Relaxed structures from a DFT study of a Si dangling bond (backed by three Si, a centre of the Pb family) near the interface of Si2N2O on Si(001)

They can include metastable forms and reference structures, such as a clean host or a free molecule. Learned potentials proposed many of the starting structures, and made any amorphous part.

A reaction's end (FH8N50O25Si161, net moment 1 μB), relaxed in r2SCAN under constraints:
245
Lattice="11.5491 0 0 0 11.5491 0 -0.0578 0.2343 28.0609" pbc="T T T"
O 7.368 7.504 0.123
N 11.332 0.244 0.165
N 3.505 3.339 0.361
Si 9.498 3.915 0.724
Si 6.543 11.49 0.67
Si 1.387 0.338 0.894
Si 5.107 3.706 0.92
Si 5.897 7.644 0.88
Si 1.37 7.775 0.919
Si 9.706 0.102 0.983
Si 10.486 7.809 0.996
Si 2.081 4.026 1.149
Si 1.901 9.814 2.044
Si 5.82 1.813 2.1
Si 9.628 5.87 2.08
Si 5.965 9.655 2.105
Si 9.529 2.063 2.248
Si 5.592 5.712 2.185
Si 9.76 9.676 2.25
Si 1.677 2.085 2.415
Si 1.928 5.983 2.37
Si 7.649 5.809 3.445
Si 3.901 9.757 3.382
Si 3.814 1.912 3.484
Si 7.628 1.984 3.589
Si 11.477 5.771 3.598
Si 7.791 9.616 3.57
Si 0.094 9.745 3.617
Si 11.362 2.036 3.74
Si 3.833 5.924 3.692
Si 3.832 0.041 4.888
Si 3.837 3.874 4.869
Si 7.673 3.93 4.895
Si 7.685 7.697 4.911
Si 11.535 7.76 4.917
Si 3.871 7.891 4.917
Si 7.702 11.575 4.911
Si 11.512 0.07 5.013
Si 11.478 3.939 5.046
Si 1.926 0.062 6.294
Si 1.929 3.881 6.268
Si 5.746 3.924 6.25
Si 9.544 3.924 6.336
Si 9.606 7.739 6.297
Si 1.925 7.774 6.27
Si 5.773 7.79 6.3
Si 5.762 11.597 6.258
Si 9.58 11.586 6.336
Si 5.764 1.994 7.61
Si 1.939 5.812 7.607
Si 5.737 5.828 7.636
Si 1.897 9.687 7.65
Si 1.923 1.983 7.651
Si 9.583 1.984 7.667
Si 9.589 5.828 7.688
Si 5.764 9.707 7.663
Si 9.578 9.663 7.683
Si -0.017 1.984 8.999
Si 3.849 1.999 8.991
Si 7.659 1.99 9.016
Si 0.013 5.783 8.982
Si 3.821 5.794 9.009
Si 7.652 5.816 9.026
Si -0.019 9.675 9.019
Si 3.827 9.691 9.012
Si 7.661 9.702 9.055
Si 0.007 7.704 10.321
Si 3.819 7.729 10.324
Si 3.834 0.096 10.36
Si 7.662 0.1 10.408
Si -0.003 3.881 10.401
Si 3.818 3.879 10.412
Si 7.665 3.885 10.413
Si 7.647 7.743 10.359
Si -0.017 11.625 10.366
Si 9.619 7.698 11.638
Si 1.915 0.138 11.722
Si 1.917 7.731 11.697
Si 5.713 7.697 11.694
Si 9.614 11.632 11.73
Si 5.724 0.101 11.763
Si 1.901 3.871 11.811
Si 5.733 3.857 11.782
Si 9.613 3.871 11.765
Si 9.626 9.626 12.943
Si 5.688 9.645 12.971
Si 1.909 9.714 12.956
Si 1.922 5.838 13.113
Si 5.745 5.791 13.103
Si 9.58 5.831 13.07
Si 5.716 1.985 13.241
Si 9.654 1.959 13.183
Si 1.89 1.97 13.259
Si 7.659 9.485 14.183
Si 3.78 9.692 14.342
Si 0.001 9.775 14.28
Si 11.494 5.937 14.41
Si 7.72 1.892 14.523
Si 7.676 5.747 14.467
Si 3.853 5.803 14.5
Si -0.028 1.989 14.696
Si 3.795 1.982 14.706
Si 7.669 11.307 15.56
Si 7.585 7.706 15.733
Si 3.784 7.8 15.723
Si -0.02 7.942 15.668
Si 7.808 3.847 15.884
Si 0.024 4.12 15.871
Si 3.817 11.445 15.913
Si 11.448 11.443 15.935
Si 3.803 4.017 16.074
Si 9.555 8.11 16.902
Si 5.873 10.702 16.905
Si 1.861 7.869 17.078
Si 5.652 8.192 17.066
Si 9.372 11 17.12
Si 5.888 3.711 17.2
Si 9.704 4.476 17.212
Si 1.814 4.65 17.336
Si 1.841 11.113 17.252
O 9.242 0.839 17.973
N 1.698 6.309 18.038
N 1.92 9.452 17.978
N 9.12 9.5 18.033
N 6.064 2.239 18.252
F 10.04 3.013 18.474
O 1.523 3.536 18.524
Si 9.779 6.532 18.526
O 5.327 7.307 18.461
N 1.953 0.682 18.599
N 6.299 4.724 18.629
Si 6.198 0.545 18.719
N 8.267 7.127 19.144
Si 8.98 1.614 19.351
Si 1.732 2.221 19.429
Si 5.5 6.012 19.439
Si 6.543 3.288 19.509
Si 8.328 8.835 19.478
N 4.896 11.257 19.601
Si 3.341 0.365 19.704
H 8.711 4.019 19.696
Si 1.136 6.573 19.688
N 11.04 7.061 19.667
Si 1.68 9.469 19.68
N 7.528 0.736 19.874
O 6.878 9.474 19.928
N 3.371 2.068 19.993
N 8.207 3.197 20.039
N 4.115 5.156 20.019
H 7.926 6.68 19.989
O 0.104 9.675 20.035
N 2.134 7.928 20.342
O 10.113 1.252 20.443
N 2.55 10.644 20.596
Si 4.099 3.431 20.691
Si 10.872 8.424 20.731
Si 5.549 10.055 20.746
N 1.348 5.344 20.806
O 5.697 3.133 20.881
O 6.272 6.493 20.855
N 9.252 8.802 20.946
N 0.809 2.528 20.951
Si 3.006 5.505 21.263
N 4.758 8.633 21.433
Si 7.54 0.404 21.556
Si 10.85 2.115 21.6
O 10.024 3.549 21.801
Si 1.346 3.934 21.803
Si 3.101 8.164 21.808
Si 8.416 3.31 21.857
N 3.058 3.91 21.904
N 6.075 11.195 21.965
Si 5.923 7.488 22.126
O 0.003 8.22 22.196
H 7.678 4.485 22.286
Si 2.445 10.809 22.271
N 8.75 11.022 22.302
N 8.04 1.8 22.536
N 3.079 6.618 22.529
Si 8.704 9.334 22.473
O 3.645 0.213 22.691
N 7.185 8.521 22.748
O 1.096 11.461 22.827
N 2.615 9.293 22.989
Si 5.162 0.361 23.202
N 10.761 1.456 23.212
Si 9.159 0.723 23.418
N 5.181 2.072 23.39
N 0.807 4.283 23.449
H 6.059 2.562 23.493
N 5.396 6.424 23.486
H 6.809 8.861 23.636
Si 11.114 8.104 23.753
Si 0.828 1.111 23.887
O 7.955 6.112 23.885
N 9.749 9.161 23.907
N 2.21 2.151 23.962
Si 3.787 6.004 24.008
N 10.541 6.529 23.951
Si 3.881 2.629 24.312
Si 11.324 5.129 24.438
N 3.503 4.341 24.456
Si 6.535 5.994 24.634
Si 2.212 9.388 24.646
Si 1.896 3.703 24.682
Si 9.219 5.974 24.841
N 5.416 11.373 24.796
N 0.895 8.245 24.851
H 1.8 10.727 24.94
N 8.526 11.575 24.898
N 9.872 4.376 25.014
H 5.225 10.424 25.092
O 6.567 4.481 25.219
Si 9.215 10.048 25.284
O 0.566 0.731 25.443
N 3.218 6.814 25.42
O 3.467 9.325 25.745
O 6.442 7.12 25.81
N 0.68 5.555 25.884
Si 1.521 7.009 25.886
N 4.13 2.084 25.973
Si 5.419 0.978 26.066
N 6.864 1.963 26.133
O 8.087 9.2 26.106
N 9.794 1.753 26.309
N 1.634 3.254 26.341
O 8.928 6.7 26.265
O 10.421 10.507 26.282
Si 8.259 0.992 26.367
Si 9.762 3.449 26.444
Si 10.983 0.496 26.543
Si 6.878 3.63 26.597
Si 7.711 7.722 26.628
Si 3.559 7.973 26.664
Si 2.943 2.441 27.151
Si 0.801 4.433 27.269
N 8.37 3.891 27.364
N 1.997 7.697 27.4
O 5.455 11.653 27.448
O 5.775 4.239 27.568
H 10.033 8.195 27.643
N 10.788 3.995 27.692
O 4.727 8.047 27.74
O 2.408 1.018 27.783
N 8.146 0.294 27.996

A reaction's end (FH8N50O25Si161, net moment 1 μB), relaxed in r2SCAN:
245
Lattice="11.5491 0 0 0 11.5491 0 -0.0578 0.2343 28.0609" pbc="T T T"
O 7.371 7.476 0.11
N 11.329 0.257 0.173
N 3.502 3.341 0.362
Si 9.497 3.934 0.717
Si 6.541 11.498 0.676
Si 1.385 0.345 0.891
Si 5.101 3.709 0.923
Si 5.907 7.63 0.873
Si 1.374 7.772 0.917
Si 9.705 0.112 0.987
Si 10.488 7.811 0.991
Si 2.076 4.032 1.141
Si 1.903 9.814 2.035
Si 5.818 1.816 2.102
Si 9.627 5.877 2.082
Si 5.97 9.648 2.093
Si 9.531 2.075 2.244
Si 5.592 5.71 2.191
Si 9.762 9.678 2.242
Si 1.677 2.091 2.41
Si 1.927 5.982 2.371
Si 7.65 5.804 3.446
Si 3.904 9.751 3.37
Si 3.812 1.912 3.478
Si 7.631 1.986 3.584
Si 11.476 5.764 3.596
Si 7.793 9.611 3.562
Si 0.096 9.741 3.609
Si 11.362 2.036 3.736
Si 3.831 5.919 3.692
Si 3.838 3.868 4.865
Si 7.676 3.926 4.894
Si 7.687 7.693 4.903
Si 11.534 7.754 4.906
Si 3.87 7.888 4.907
Si 3.833 11.585 4.874
Si 7.705 11.573 4.898
Si 11.513 0.066 5.002
Si 11.479 3.934 5.045
Si 5.747 3.916 6.244
Si 5.763 11.592 6.241
Si 1.928 0.052 6.28
Si 1.931 3.871 6.263
Si 9.545 3.915 6.333
Si 9.607 7.729 6.287
Si 1.924 7.762 6.255
Si 5.774 7.782 6.286
Si 9.581 11.577 6.325
Si 1.924 1.97 7.641
Si 5.764 1.984 7.6
Si 1.941 5.804 7.597
Si 5.738 5.821 7.625
Si 1.895 9.672 7.632
Si 5.77 9.701 7.642
Si 9.583 1.971 7.66
Si 9.589 5.819 7.681
Si 9.578 9.653 7.67
Si -0.016 1.967 8.987
Si 3.849 1.98 8.982
Si 7.657 1.974 9.006
Si 0.015 5.77 8.97
Si 3.824 5.785 8.997
Si 7.651 5.807 9.017
Si -0.018 9.658 9.001
Si 3.831 9.673 8.98
Si 7.66 9.691 9.039
Si 0.009 7.691 10.306
Si 3.83 7.725 10.304
Si 7.645 7.736 10.346
Si -0.016 11.602 10.348
Si 3.833 11.611 10.334
Si -0.001 3.866 10.384
Si 3.819 3.867 10.393
Si 7.661 3.872 10.4
Si 7.659 11.63 10.396
Si 9.617 7.691 11.62
Si 1.919 0.099 11.7
Si 9.614 3.854 11.746
Si 1.928 7.731 11.668
Si 5.716 7.684 11.688
Si 5.713 11.603 11.742
Si 9.616 11.606 11.712
Si 5.729 3.837 11.771
Si 1.902 3.857 11.796
Si 9.625 9.608 12.942
Si 9.576 5.82 13.04
Si 5.699 9.616 12.99
Si 1.898 9.692 12.961
Si 1.944 5.844 13.075
Si 5.738 5.774 13.091
Si 1.91 1.934 13.218
Si 5.685 1.937 13.197
Si 9.656 1.935 13.152
Si 7.677 9.443 14.209
Si -0.03 5.976 14.335
Si 3.772 9.667 14.34
Si -0.013 9.763 14.296
Si 7.688 1.807 14.436
Si 7.667 5.714 14.439
Si 3.851 5.784 14.5
Si -0.003 1.963 14.634
Si 3.786 1.955 14.696
Si 7.67 11.278 15.572
Si 0.113 4.131 15.716
Si 3.77 7.78 15.728
Si 11.511 7.93 15.691
Si 7.717 3.742 15.766
Si 7.602 7.652 15.759
Si 3.809 11.418 15.907
Si 11.447 11.451 15.938
Si 3.791 3.991 16.079
Si 9.713 4.199 16.919
Si 5.861 10.667 16.898
Si 9.553 8.036 16.982
Si 1.847 7.865 17.096
Si 5.652 8.156 17.061
Si 5.875 3.65 17.216
Si 9.375 11.031 17.153
Si 1.791 4.659 17.347
Si 1.838 11.106 17.259
O 9.242 0.887 18.005
N 1.91 9.45 17.989
N 9.126 9.502 18.043
F 10.175 3.194 18.119
N 1.661 6.317 18.057
N 6.081 2.188 18.254
O 5.324 7.274 18.444
O 1.494 3.518 18.496
N 1.945 0.667 18.604
N 6.305 4.692 18.597
Si 6.178 0.494 18.72
Si 9.776 6.579 18.766
H 9.788 5.132 19.075
N 8.244 7.2 19.233
Si 1.726 2.216 19.422
Si 5.504 5.974 19.418
Si 8.866 1.458 19.465
Si 6.645 3.265 19.489
Si 8.313 8.896 19.518
N 4.874 11.23 19.591
Si 3.34 0.371 19.709
Si 1.129 6.623 19.726
N 11.085 7.223 19.733
Si 1.695 9.504 19.699
N 7.501 0.499 19.888
N 8.243 3.019 19.942
N 3.376 2.075 19.96
N 4.101 5.147 19.986
O 6.825 9.424 19.954
H 7.858 6.764 20.065
O 0.138 9.805 20.074
O 10.135 1.182 20.434
N 2.136 7.961 20.363
N 2.576 10.66 20.627
Si 4.119 3.433 20.659
O 5.712 3.141 20.832
N 1.338 5.348 20.793
O 6.245 6.464 20.845
Si 10.898 8.571 20.778
Si 5.514 10.043 20.758
N 0.816 2.507 20.94
N 9.267 8.913 20.966
Si 3.004 5.495 21.245
N 4.746 8.615 21.443
Si 7.486 0.381 21.602
Si 10.847 2.088 21.58
Si 8.439 3.299 21.651
O 10.051 3.522 21.763
Si 1.341 3.926 21.785
Si 3.099 8.163 21.83
N 3.059 3.9 21.876
N 6.017 11.173 21.993
H 7.706 4.486 22.072
Si 5.913 7.469 22.111
O 0.014 8.348 22.245
Si 2.437 10.81 22.3
N 8.69 11.028 22.376
N 8.036 1.822 22.488
N 3.067 6.605 22.52
Si 8.683 9.346 22.51
N 7.184 8.488 22.746
O 3.608 0.227 22.76
O 1.075 11.444 22.845
N 2.627 9.292 23.015
Si 5.136 0.358 23.232
N 10.75 1.456 23.211
Si 9.128 0.77 23.424
N 5.173 2.071 23.392
H 6.049 2.575 23.428
N 0.807 4.291 23.433
N 5.388 6.413 23.474
H 6.82 8.774 23.657
Si 11.106 8.144 23.784
Si 0.808 1.111 23.887
O 7.952 6.085 23.859
N 10.55 6.552 23.927
N 2.193 2.154 23.963
Si 3.781 5.999 23.997
N 9.717 9.167 23.951
Si 3.87 2.632 24.303
N 3.493 4.341 24.448
Si 11.327 5.147 24.415
Si 6.535 5.992 24.615
Si 1.885 3.706 24.672
Si 2.219 9.404 24.669
Si 9.222 5.991 24.81
N 5.422 11.384 24.824
N 0.886 8.275 24.883
N 8.516 11.618 24.924
N 9.881 4.401 25.009
H 1.826 10.751 24.958
H 5.261 10.432 25.124
O 6.551 4.493 25.228
Si 9.187 10.083 25.307
O 0.553 0.738 25.448
N 3.215 6.823 25.407
O 6.446 7.139 25.777
O 3.468 9.331 25.775
N 0.683 5.565 25.868
Si 1.521 7.019 25.883
N 4.122 2.094 25.97
Si 5.415 0.997 26.08
O 8.057 9.237 26.135
N 6.855 1.987 26.165
O 8.933 6.737 26.226
N 9.791 1.784 26.336
N 1.627 3.264 26.339
O 10.397 10.529 26.307
Si 8.255 1.024 26.386
Si 9.761 3.482 26.438
Si 10.972 0.516 26.549
Si 6.872 3.655 26.604
Si 7.706 7.737 26.61
Si 3.564 7.963 26.663
Si 2.935 2.449 27.144
Si 0.8 4.451 27.257
N 8.369 3.927 27.361
N 2.006 7.678 27.408
O 5.444 11.673 27.465
O 5.776 4.268 27.582
H 10.037 8.183 27.637
N 10.787 4.028 27.691
O 4.733 8.023 27.74
O 2.403 1.026 27.782
N 8.142 0.311 28.012

A reaction's end (FH8N50O25Si161, net moment 1 μB), relaxed in HSE06:
245
Lattice="11.5491 0 0 0 11.5491 0 -0.0578 0.2343 28.0609" pbc="T T T"
O 7.345 7.479 0.099
N 11.328 0.221 0.172
N 3.509 3.325 0.371
Si 9.506 3.907 0.727
Si 6.546 11.494 0.682
Si 1.382 0.328 0.898
Si 5.104 3.692 0.941
Si 5.884 7.631 0.862
Si 1.362 7.759 0.906
Si 9.705 0.099 0.986
Si 10.476 7.804 1.009
Si 2.084 4.016 1.146
Si 1.892 9.802 2.04
Si 5.82 1.809 2.126
Si 9.623 5.866 2.089
Si 5.96 9.647 2.096
Si 5.583 5.713 2.192
Si 9.53 2.061 2.255
Si 9.756 9.678 2.257
Si 1.673 2.083 2.415
Si 1.921 5.978 2.367
Si 3.895 9.761 3.376
Si 3.807 1.918 3.49
Si 7.642 5.817 3.451
Si 7.631 1.995 3.601
Si 11.473 5.777 3.601
Si 7.782 9.621 3.571
Si 0.091 9.75 3.618
Si 11.36 2.048 3.745
Si 3.824 5.933 3.694
Si 3.825 0.047 4.887
Si 3.83 3.885 4.869
Si 7.67 3.944 4.902
Si 7.679 7.708 4.914
Si 11.528 7.768 4.916
Si 3.862 7.904 4.915
Si 7.697 11.584 4.912
Si 11.508 0.081 5.01
Si 11.474 3.952 5.053
Si 1.919 0.081 6.291
Si 5.755 0.067 6.255
Si 9.576 0.053 6.334
Si 1.926 3.902 6.271
Si 5.739 3.944 6.25
Si 9.539 3.945 6.341
Si 1.918 7.793 6.269
Si 5.764 7.809 6.299
Si 9.6 7.756 6.297
Si 1.915 2.005 7.649
Si 5.756 2.016 7.607
Si 1.933 5.837 7.609
Si 5.729 5.85 7.637
Si 1.886 9.71 7.646
Si 9.576 2.002 7.666
Si 9.582 5.85 7.692
Si 5.757 9.731 7.662
Si 9.572 9.684 7.683
Si 3.84 2.034 8.988
Si 7.651 2.015 9.013
Si 11.524 2.01 8.995
Si 0.006 5.812 8.983
Si 3.815 5.832 9.01
Si 7.644 5.845 9.028
Si 3.814 9.732 9.003
Si 11.523 9.7 9.018
Si 7.654 9.73 9.052
Si -0.002 7.734 10.322
Si 3.805 7.78 10.313
Si 3.825 0.137 10.356
Si 7.653 0.127 10.406
Si 11.525 0.103 10.361
Si -0.012 3.909 10.397
Si 3.806 3.916 10.407
Si 7.654 3.913 10.41
Si 7.64 7.776 10.359
Si 9.61 7.735 11.641
Si 9.608 0.113 11.725
Si 1.906 0.176 11.72
Si 1.91 7.771 11.693
Si 5.697 7.766 11.681
Si 5.713 0.142 11.761
Si 1.888 3.911 11.812
Si 5.72 3.904 11.779
Si 9.605 3.906 11.761
Si 5.69 9.699 12.987
Si 9.624 9.665 12.95
Si 1.905 9.755 12.951
Si 1.908 5.883 13.113
Si 5.709 5.862 13.067
Si 9.569 5.866 13.066
Si 5.698 2.027 13.233
Si 9.649 1.991 13.171
Si 1.879 2.008 13.258
Si 7.665 9.571 14.208
Si 3.769 9.711 14.342
Si 0.002 9.825 14.281
Si 7.628 5.831 14.415
Si 11.484 5.971 14.411
Si 7.708 1.956 14.493
Si 3.844 5.82 14.496
Si 3.78 1.999 14.704
Si 11.507 2.036 14.688
Si 7.654 11.403 15.594
Si 3.77 7.814 15.721
Si 7.594 7.773 15.727
Si -0.023 7.994 15.665
Si 7.728 3.939 15.802
Si -0.026 4.158 15.882
Si 3.793 11.454 15.913
Si 11.445 11.497 15.941
Si 3.793 4.022 16.072
Si 9.551 8.29 16.894
Si 5.847 10.704 16.895
Si 9.593 4.631 17.076
Si 1.848 7.866 17.087
Si 5.65 8.185 17.057
Si 5.884 3.682 17.221
Si 9.372 11.168 17.16
Si 1.791 4.638 17.336
Si 1.832 11.109 17.274
O 9.328 1.046 18.025
N 1.687 6.3 18.028
N 1.908 9.447 17.986
N 9.096 9.648 18.045
N 6.12 2.209 18.257
Si 9.759 6.643 18.417
O 5.331 7.263 18.421
O 1.584 3.49 18.499
N 1.95 0.656 18.628
N 6.339 4.702 18.613
Si 6.162 0.508 18.727
N 8.258 7.201 19.067
Si 1.755 2.204 19.448
F 10.598 3.996 19.356
Si 5.52 5.979 19.417
Si 8.876 1.44 19.512
Si 6.683 3.278 19.49
Si 8.312 8.888 19.466
H 9.673 3.816 19.584
N 11.017 7.045 19.621
N 4.873 11.214 19.605
Si 3.33 0.334 19.724
Si 1.11 6.541 19.68
Si 1.668 9.445 19.69
N 7.498 0.513 19.892
H 7.91 6.72 19.89
O 6.833 9.42 19.936
N 3.399 2.036 19.995
N 8.31 3.045 19.974
N 4.138 5.122 19.995
O 0.095 9.65 20.043
N 2.11 7.896 20.337
O 10.13 1.162 20.488
N 2.546 10.609 20.616
Si 4.153 3.406 20.668
Si 10.852 8.391 20.711
O 5.757 3.121 20.83
N 1.362 5.304 20.784
O 6.285 6.476 20.824
Si 5.519 10.015 20.752
N 9.239 8.804 20.93
N 0.833 2.471 20.974
Si 3.019 5.469 21.231
N 4.739 8.587 21.428
Si 7.49 0.328 21.607
Si 10.867 2.058 21.628
Si 8.429 3.237 21.743
Si 1.367 3.895 21.796
Si 3.086 8.125 21.798
O 10.032 3.461 21.874
N 3.087 3.88 21.877
N 6.024 11.133 21.998
H 7.681 4.417 22.149
Si 5.915 7.446 22.104
O -0.038 8.159 22.18
Si 2.429 10.765 22.289
N 8.711 10.97 22.344
N 8.027 1.748 22.514
N 3.082 6.577 22.505
Si 8.692 9.286 22.476
N 7.179 8.465 22.74
O 1.089 11.425 22.846
O 3.615 11.71 22.751
N 2.589 9.241 22.985
Si 5.134 0.319 23.236
N 10.76 1.394 23.237
Si 9.145 0.696 23.421
N 5.165 2.031 23.389
H 6.045 2.522 23.448
N 0.815 4.258 23.438
N 5.392 6.383 23.467
H 6.806 8.793 23.63
Si 11.095 8.058 23.743
Si 0.825 1.074 23.906
O 7.952 6.041 23.875
N 9.739 9.121 23.91
N 2.199 2.13 23.971
Si 3.782 5.97 23.985
N 10.529 6.487 23.957
Si 3.869 2.604 24.309
N 3.497 4.315 24.447
Si 11.319 5.089 24.426
Si 6.532 5.968 24.621
Si 2.188 9.338 24.64
Si 1.892 3.687 24.686
Si 9.21 5.927 24.84
N 0.876 8.195 24.84
N 5.416 11.356 24.831
H 1.755 10.67 24.939
N 8.528 11.56 24.915
N 9.88 4.343 25.03
H 5.201 10.418 25.14
O 6.551 4.477 25.255
Si 9.215 10.028 25.281
N 3.21 6.79 25.399
O 0.581 0.701 25.467
O 3.444 9.296 25.74
O 6.441 7.123 25.769
N 0.695 5.506 25.865
Si 1.516 6.969 25.868
N 4.131 2.077 25.977
Si 5.425 0.98 26.078
N 6.872 1.954 26.145
O 8.096 9.18 26.111
N 9.8 1.73 26.328
N 1.641 3.229 26.348
O 8.909 6.67 26.253
O 10.42 10.484 26.281
Si 8.263 0.976 26.377
Si 10.982 0.469 26.548
Si 9.771 3.424 26.457
Si 6.885 3.618 26.614
Si 7.703 7.702 26.607
Si 3.543 7.943 26.649
Si 2.947 2.428 27.157
Si 0.806 4.409 27.263
N 8.382 3.872 27.376
N 1.983 7.659 27.388
O 5.454 11.673 27.471
O 5.801 4.216 27.609
N 10.796 3.979 27.704
O 4.705 8.016 27.732
H 10.01 8.174 27.66
O 2.411 1.011 27.803
N 8.145 0.29 28.011

A reaction's end (FH8N50O25Si161, net moment 1 μB), relaxed in HSE06:
245
Lattice="11.5491 0 0 0 11.5491 0 -0.0578 0.2343 28.0609" pbc="T T T"
O 7.354 7.485 0.104
N 11.327 0.253 0.171
N 3.504 3.331 0.373
Si 9.506 3.932 0.728
Si 6.545 11.511 0.68
Si 1.38 0.341 0.892
Si 5.097 3.701 0.944
Si 5.894 7.633 0.869
Si 1.367 7.763 0.92
Si 9.706 0.114 0.984
Si 10.481 7.807 1.012
Si 2.08 4.024 1.146
Si 1.892 9.809 2.038
Si 5.818 1.813 2.123
Si 9.624 5.871 2.098
Si 5.965 9.652 2.091
Si 9.533 2.072 2.25
Si 5.586 5.712 2.198
Si 9.758 9.683 2.248
Si 1.675 2.085 2.414
Si 1.923 5.976 2.375
Si 3.897 9.751 3.369
Si 3.808 1.907 3.485
Si 7.644 5.802 3.453
Si 7.634 1.986 3.594
Si 11.474 5.76 3.602
Si 7.787 9.61 3.563
Si 0.091 9.738 3.614
Si 11.362 2.033 3.742
Si 3.826 5.919 3.698
Si 3.834 3.866 4.867
Si 7.673 3.926 4.902
Si 7.682 7.693 4.905
Si 11.528 7.751 4.907
Si 3.863 7.89 4.909
Si 3.826 11.58 4.879
Si 7.701 11.57 4.902
Si 11.509 0.063 5.007
Si 11.476 3.931 5.052
Si 5.742 3.913 6.247
Si 5.758 11.59 6.242
Si 1.929 3.868 6.266
Si 9.542 3.914 6.339
Si 9.601 7.727 6.289
Si 1.918 7.761 6.256
Si 5.768 7.78 6.286
Si 1.922 11.598 6.285
Si 9.576 11.574 6.328
Si 1.919 1.967 7.644
Si 5.758 1.98 7.601
Si 1.935 5.802 7.598
Si 5.732 5.819 7.626
Si 1.887 9.669 7.632
Si 5.765 9.699 7.642
Si 9.577 1.968 7.662
Si 9.583 5.818 7.684
Si 9.572 9.65 7.672
Si 3.843 1.977 8.983
Si 7.651 1.971 9.007
Si 11.527 1.964 8.988
Si 0.009 5.768 8.97
Si 3.817 5.782 8.996
Si 7.644 5.804 9.018
Si 3.823 9.67 8.976
Si 7.654 9.688 9.039
Si 11.524 9.654 9.002
Si 0.003 7.688 10.306
Si 3.822 7.725 10.3
Si 7.638 7.734 10.347
Si 3.825 11.606 10.329
Si 11.526 11.598 10.348
Si -0.008 3.863 10.385
Si 3.81 3.864 10.392
Si 7.653 3.869 10.4
Si 7.651 11.626 10.396
Si 9.611 7.687 11.619
Si 9.606 3.85 11.746
Si 1.923 7.729 11.665
Si 5.706 7.685 11.684
Si 1.913 11.643 11.695
Si 5.702 11.597 11.737
Si 9.609 11.602 11.71
Si 5.719 3.834 11.769
Si 1.895 3.853 11.795
Si 9.62 9.604 12.941
Si 9.568 5.816 13.039
Si 5.69 9.614 12.99
Si 1.893 9.688 12.959
Si 9.648 1.93 13.15
Si 1.937 5.842 13.072
Si 5.726 5.777 13.083
Si 1.903 1.927 13.213
Si 5.669 1.93 13.188
Si 7.67 9.439 14.204
Si 11.513 5.976 14.331
Si 3.764 9.661 14.341
Si -0.017 9.761 14.294
Si 7.672 1.797 14.421
Si 7.652 5.715 14.428
Si 3.842 5.781 14.497
Si -0.008 1.954 14.628
Si 3.776 1.948 14.694
Si 7.66 11.273 15.569
Si 7.684 3.735 15.737
Si 0.112 4.124 15.702
Si 3.759 7.776 15.729
Si 11.502 7.929 15.69
Si 7.594 7.652 15.753
Si 3.8 11.41 15.908
Si 11.441 11.444 15.94
Si 3.781 3.986 16.073
Si 9.685 4.193 16.859
Si 5.853 10.658 16.898
Si 9.541 8.045 16.98
Si 1.836 7.86 17.101
Si 5.647 8.149 17.055
Si 5.864 3.638 17.217
Si 9.365 11.029 17.15
Si 1.78 4.652 17.346
Si 1.834 11.097 17.268
O 9.235 0.873 18.015
N 1.904 9.443 17.995
N 9.117 9.505 18.039
F 10.12 3.202 18.074
N 1.65 6.311 18.058
N 6.076 2.18 18.251
O 5.328 7.256 18.43
O 1.49 3.501 18.485
N 1.947 0.656 18.613
N 6.295 4.677 18.595
Si 6.173 0.488 18.722
Si 9.781 6.611 18.763
H 9.813 5.152 18.971
N 8.247 7.208 19.238
Si 1.726 2.211 19.426
Si 5.5 5.964 19.414
Si 8.857 1.452 19.469
Si 6.637 3.252 19.489
Si 8.313 8.904 19.519
N 4.872 11.227 19.592
Si 3.337 0.365 19.714
Si 1.129 6.619 19.729
N 11.087 7.223 19.743
Si 1.699 9.498 19.706
N 7.49 0.499 19.892
N 8.237 3.012 19.941
N 3.37 2.069 19.965
N 4.1 5.138 19.986
O 6.827 9.432 19.957
H 7.852 6.772 20.065
O 0.147 9.8 20.088
O 10.127 1.183 20.436
N 2.138 7.953 20.364
N 2.587 10.649 20.637
Si 4.115 3.431 20.657
O 5.706 3.133 20.829
N 1.342 5.343 20.794
O 6.236 6.464 20.838
Si 10.899 8.571 20.785
Si 5.515 10.047 20.763
N 0.81 2.508 20.939
N 9.271 8.925 20.963
Si 3.005 5.492 21.244
N 4.748 8.618 21.445
Si 7.48 0.381 21.605
Si 10.841 2.088 21.579
Si 8.435 3.29 21.647
O 10.044 3.516 21.76
Si 1.342 3.921 21.789
Si 3.103 8.163 21.826
N 3.059 3.898 21.877
N 6.011 11.178 21.999
H 7.701 4.475 22.07
Si 5.909 7.465 22.107
O 0.001 8.335 22.252
Si 2.439 10.803 22.309
N 8.679 11.026 22.382
N 8.036 1.817 22.487
N 3.081 6.604 22.512
Si 8.679 9.345 22.507
N 7.185 8.479 22.74
O 3.607 0.211 22.789
O 1.082 11.454 22.843
N 2.616 9.281 23.016
Si 5.136 0.357 23.246
N 10.749 1.451 23.205
Si 9.127 0.769 23.421
N 5.166 2.068 23.402
H 6.039 2.574 23.425
N 0.801 4.29 23.433
N 5.389 6.414 23.477
H 6.826 8.754 23.653
Si 11.094 8.138 23.79
Si 0.807 1.117 23.885
O 7.951 6.073 23.868
N 10.542 6.549 23.947
N 9.711 9.167 23.95
N 2.185 2.166 23.966
Si 3.782 6 23.994
Si 3.859 2.634 24.307
N 3.487 4.346 24.448
Si 11.322 5.142 24.418
Si 6.535 6.004 24.623
Si 1.88 3.72 24.681
Si 2.203 9.389 24.669
Si 9.215 5.986 24.825
N 5.432 11.39 24.837
N 0.875 8.261 24.885
H 1.79 10.733 24.948
N 8.524 11.628 24.927
N 9.881 4.402 25.024
H 5.243 10.447 25.145
O 6.548 4.519 25.264
Si 9.188 10.09 25.304
O 0.548 0.737 25.443
N 3.21 6.831 25.399
O 6.447 7.168 25.763
O 3.445 9.333 25.782
N 0.703 5.541 25.858
Si 1.519 7.008 25.878
N 4.119 2.099 25.972
Si 5.422 1.014 26.081
O 8.068 9.244 26.14
N 6.863 1.998 26.166
O 8.92 6.739 26.233
N 9.796 1.788 26.343
N 1.632 3.257 26.345
O 10.397 10.533 26.303
Si 8.26 1.031 26.39
Si 10.971 0.516 26.547
Si 9.766 3.483 26.451
Si 6.88 3.661 26.622
Si 7.703 7.749 26.609
Si 3.549 7.964 26.664
Si 2.936 2.445 27.151
Si 0.807 4.442 27.26
N 8.379 3.925 27.376
N 1.994 7.666 27.408
O 5.45 11.7 27.472
O 5.791 4.251 27.616
N 10.793 4.032 27.699
O 4.715 8.016 27.742
H 10.025 8.167 27.66
O 2.4 1.025 27.79
N 8.143 0.321 28.015
